Relaxed structures: P63/mmc Zr3Al3C5(0001) on Pnma SrZnO2(001)

2 cells of Zr3Al3C5(0001) on 1 of SrZnO2(001), with [11-20] along [010]; the film is strained by +0.0% and −0.3% in the plane and +0.2% along its normal. The learned potential PET-MAD placed the film on the substrate, for up to three pairs of terminations. DFT then relaxed up to 6 Å on each side of the interface, with the rest of the substrate held and the rest of the film rigid, and the same atoms of each slab alone.

The interface (6 Al, 10 C, 16 O, 8 Sr, 8 Zn and 6 Zr atoms), relaxed in r2SCAN+rVV10:
54
Lattice="3.3329 0 0 0 5.7911 0 0 0 50.4" pbc="T T F"
O 2.5 4.408 7.565
Zn 0.834 3.937 8.263
Sr 2.5 0.884 8.518
O 0.832 2.442 9.564
O 0.831 5.423 9.888
Sr 2.5 3.903 11.002
Zn 0.834 1.105 11.125
O 2.501 1.493 12.102
O 0.833 4.286 12.989
Sr 0.833 1.783 14.021
Zn 2.5 4.606 14.006
O 2.5 0.29 15.276
O 2.5 3.185 15.448
Zn 2.5 1.711 16.718
Sr 0.833 4.679 16.703
O 0.833 1.391 17.735
O 2.5 4.4 18.648
Sr 2.5 1.112 19.68
Zn 0.833 4.08 19.665
O 0.833 2.606 20.935
O 0.833 5.501 21.107
Zn 0.833 1.185 22.377
Sr 2.5 4.008 22.362
O 2.5 1.505 23.394
O 0.833 4.307 24.3
Zn 2.5 4.718 25.279
Sr 0.833 1.871 25.353
O 2.499 0.397 26.556
O 2.5 3.271 26.762
Sr 0.834 4.825 27.865
Zn 2.499 1.973 28.211
O 0.833 1.269 28.984
Al 2.499 4.008 30.741
Al 0.833 1.169 30.764
C 0.833 5.006 31.511
C 2.499 2.098 31.562
Zr 2.499 0.176 33.024
Zr 0.833 3.082 33.029
C 0.833 1.142 34.331
C 2.499 4.045 34.332
Zr 2.5 2.114 35.692
Zr 0.833 5.01 35.701
C 2.499 0.182 37.097
C 0.833 3.078 37.097
Zr 0.834 1.147 38.353
Zr 2.5 4.042 38.353
C 2.5 2.11 39.779
C 0.833 5.005 39.779
Al 2.499 0.179 40.661
Al 0.833 3.074 40.661
C 2.495 0.179 42.627
C 0.829 3.074 42.627
Al 2.495 2.106 42.833
Al 0.829 5.002 42.833

The slab of Pnma SrZnO2(001) alone (16 O, 8 Sr and 8 Zn atoms), relaxed in r2SCAN+rVV10:
32
Lattice="3.3329 0 0 0 5.7911 0 0 0 34.56" pbc="T T F"
O 2.5 4.408 6.652
Zn 0.834 3.937 7.351
Sr 2.5 0.884 7.605
O 0.832 2.442 8.651
O 0.831 5.423 8.975
Sr 2.5 3.903 10.09
Zn 0.834 1.105 10.213
O 2.501 1.493 11.189
O 0.833 4.286 12.077
Sr 0.833 1.783 13.108
Zn 2.5 4.606 13.094
O 2.5 0.29 14.363
O 2.5 3.185 14.536
Zn 2.5 1.711 15.805
Sr 0.833 4.679 15.791
O 0.833 1.391 16.823
O 2.5 4.4 17.736
Sr 2.5 1.112 18.767
Zn 0.833 4.08 18.753
O 0.833 2.606 20.022
O 0.833 5.501 20.195
Sr 2.5 4.008 21.45
Zn 0.833 1.185 21.464
O 2.5 1.505 22.482
O 0.833 4.289 23.373
Zn 2.499 4.704 24.337
Sr 0.833 1.904 24.459
O 2.499 0.382 25.578
O 2.498 3.364 25.915
Sr 0.832 4.92 26.947
Zn 2.499 1.861 27.213
O 0.832 1.367 27.906

The strained slab of P63/mmc Zr3Al3C5(0001) alone (6 Al, 10 C and 6 Zr atoms), relaxed in r2SCAN+rVV10:
22
Lattice="3.3329 0 0 0 5.7911 0 0 0 25.6" pbc="T T F"
Al 0.832 1.187 6.801
Al 2.499 4.082 6.801
C 2.498 2.153 7.323
C 0.832 5.049 7.323
Zr 2.498 0.22 9.045
Zr 0.832 3.115 9.045
C 0.832 1.188 10.258
C 2.498 4.083 10.258
Zr 2.498 2.153 11.658
Zr 0.832 5.048 11.658
C 2.498 0.221 13.047
C 0.832 3.117 13.047
Zr 0.833 1.186 14.303
Zr 2.499 4.081 14.303
C 2.499 2.149 15.729
C 0.833 5.044 15.729
Al 2.498 0.218 16.611
Al 0.832 3.113 16.611
C 2.495 0.218 18.578
C 0.828 3.113 18.578
Al 2.494 2.145 18.783
Al 0.828 5.041 18.783

The interface (6 Al, 10 C, 16 O, 8 Sr, 8 Zn and 6 Zr atoms), relaxed in r2SCAN+rVV10:
54
Lattice="3.3329 0 0 0 5.7911 0 0 0 50.4" pbc="T T F"
O 2.5 4.408 7.582
Zn 0.834 3.937 8.28
Sr 2.5 0.884 8.535
O 0.832 2.442 9.581
O 0.831 5.423 9.905
Sr 2.5 3.903 11.019
Zn 0.834 1.105 11.142
O 2.501 1.493 12.118
O 0.833 4.286 13.006
Sr 0.833 1.783 14.037
Zn 2.5 4.606 14.023
O 2.5 0.29 15.293
O 2.5 3.185 15.465
Zn 2.5 1.711 16.735
Sr 0.833 4.679 16.72
O 0.833 1.391 17.752
O 2.5 4.4 18.665
Sr 2.5 1.112 19.697
Zn 0.833 4.08 19.682
O 0.833 2.606 20.952
O 0.833 5.501 21.124
Zn 0.833 1.185 22.393
Sr 2.5 4.008 22.379
O 2.5 1.505 23.411
O 0.831 4.285 24.308
Zn 2.497 4.683 25.293
Sr 0.831 1.857 25.354
O 2.496 0.355 26.538
O 2.496 3.318 26.816
Zn 2.495 1.817 28.031
Sr 0.83 4.793 27.983
O 0.829 1.331 28.758
Al 0.827 1.267 30.594
Al 2.492 4.089 31.05
C 0.826 5.09 30.989
C 2.493 2.171 31.09
Al 2.492 2.148 33.021
Al 0.825 5.143 32.998
C 2.492 4.137 33.833
C 0.825 1.226 33.914
Zr 2.492 0.272 35.324
Zr 0.825 3.165 35.298
C 2.492 2.198 36.617
C 0.825 5.094 36.617
Zr 0.826 1.234 38.004
Zr 2.493 4.129 38.004
C 2.493 0.268 39.403
C 0.826 3.164 39.403
Zr 2.491 2.197 40.616
Zr 0.825 5.092 40.616
C 0.831 1.233 42.397
C 2.498 4.129 42.397
Al 2.496 0.267 42.836
Al 0.83 3.162 42.836

The strained slab of P63/mmc Zr3Al3C5(0001) alone (6 Al, 10 C and 6 Zr atoms), relaxed in r2SCAN+rVV10:
22
Lattice="3.3329 0 0 0 5.7911 0 0 0 25.6" pbc="T T F"
Al 0.822 1.206 6.802
Al 2.488 4.101 6.802
C 2.488 2.173 7.002
C 0.822 5.068 7.002
Al 2.489 2.171 8.97
Al 0.823 5.067 8.97
C 0.823 1.206 9.852
C 2.489 4.102 9.852
Zr 2.489 0.242 11.274
Zr 0.823 3.138 11.274
C 2.489 2.171 12.587
C 0.823 5.067 12.587
Zr 0.824 1.207 13.975
Zr 2.49 4.102 13.975
C 2.49 0.241 15.374
C 0.824 3.137 15.374
Zr 2.489 2.17 16.586
Zr 0.823 5.065 16.586
C 0.829 1.206 18.368
C 2.495 4.102 18.368
Al 2.494 0.239 18.807
Al 0.828 3.135 18.807
